Relaxed point defects in SbY7Ga16 (P6/mmm)

Each is one defect in a periodic cell, named by the atoms that it adds and removes. Nearby atoms may have rearranged, and its site needn't be the most stable one. Unless it was free, the lattice is the bulk crystal's, which may come from another functional.

Y in place of one Sb atom (Ga32SbY15), relaxed in r2SCAN:
48
Lattice="-6.2637 3.6163 -8.2704 2.0879 -10.849 0 4.1758 -21.698 16.5408" pbc="T T T"
Ga -4.175 -2.411 -6.25
Ga -4.176 -4.807 -6.087
Y -2.088 -3.616 -4.135
Y -4.18 -0.008 -4.135
Ga -2.1 -1.213 -2.184
Ga -0.007 -9.639 -2.132
Ga -2.089 -6.028 -2.071
Ga -4.176 -4.823 -2.071
Ga -2.087 -13.261 -2.021
Ga -2.084 -8.441 -2.049
Y -2.118 -10.848 0
Y -0.016 -7.207 0
Y -2.103 -3.643 0
Sb 0 0 0
Ga -2.087 -13.261 2.021
Ga -2.084 -8.441 2.049
Ga -0.001 -4.822 2.021
Ga -0.001 -16.877 2.071
Ga -2.088 -15.672 2.071
Ga -0.007 -9.639 2.132
Ga 2.088 -13.274 2.184
Ga -0.012 -12.062 2.184
Y 0 -14.465 4.135
Y -2.092 -10.857 4.135
Y 0.004 -7.225 4.135
Y 2.088 -10.849 4.15
Ga 0.007 -19.291 6.138
Ga 0.012 -16.869 6.087
Ga -2.088 -15.656 6.087
Ga 0.001 -24.109 6.25
Ga 2.084 -20.49 6.222
Ga 2.087 -15.67 6.25
Ga 2.088 -13.259 6.2
Ga 0.001 -12.053 6.2
Y 0.016 -21.724 8.27
Y 2.118 -18.083 8.27
Y 0.015 -14.439 8.27
Y 2.088 -10.849 8.27
Ga 4.176 -24.108 10.341
Ga 2.089 -22.902 10.341
Ga 2.084 -20.49 10.319
Ga 2.087 -15.67 10.291
Ga 0.007 -19.291 10.403
Ga 2.1 -27.718 10.454
Y 4.176 -21.698 12.391
Y 2.092 -18.074 12.406
Ga 4.176 -24.123 14.357
Ga 4.175 -26.52 14.52
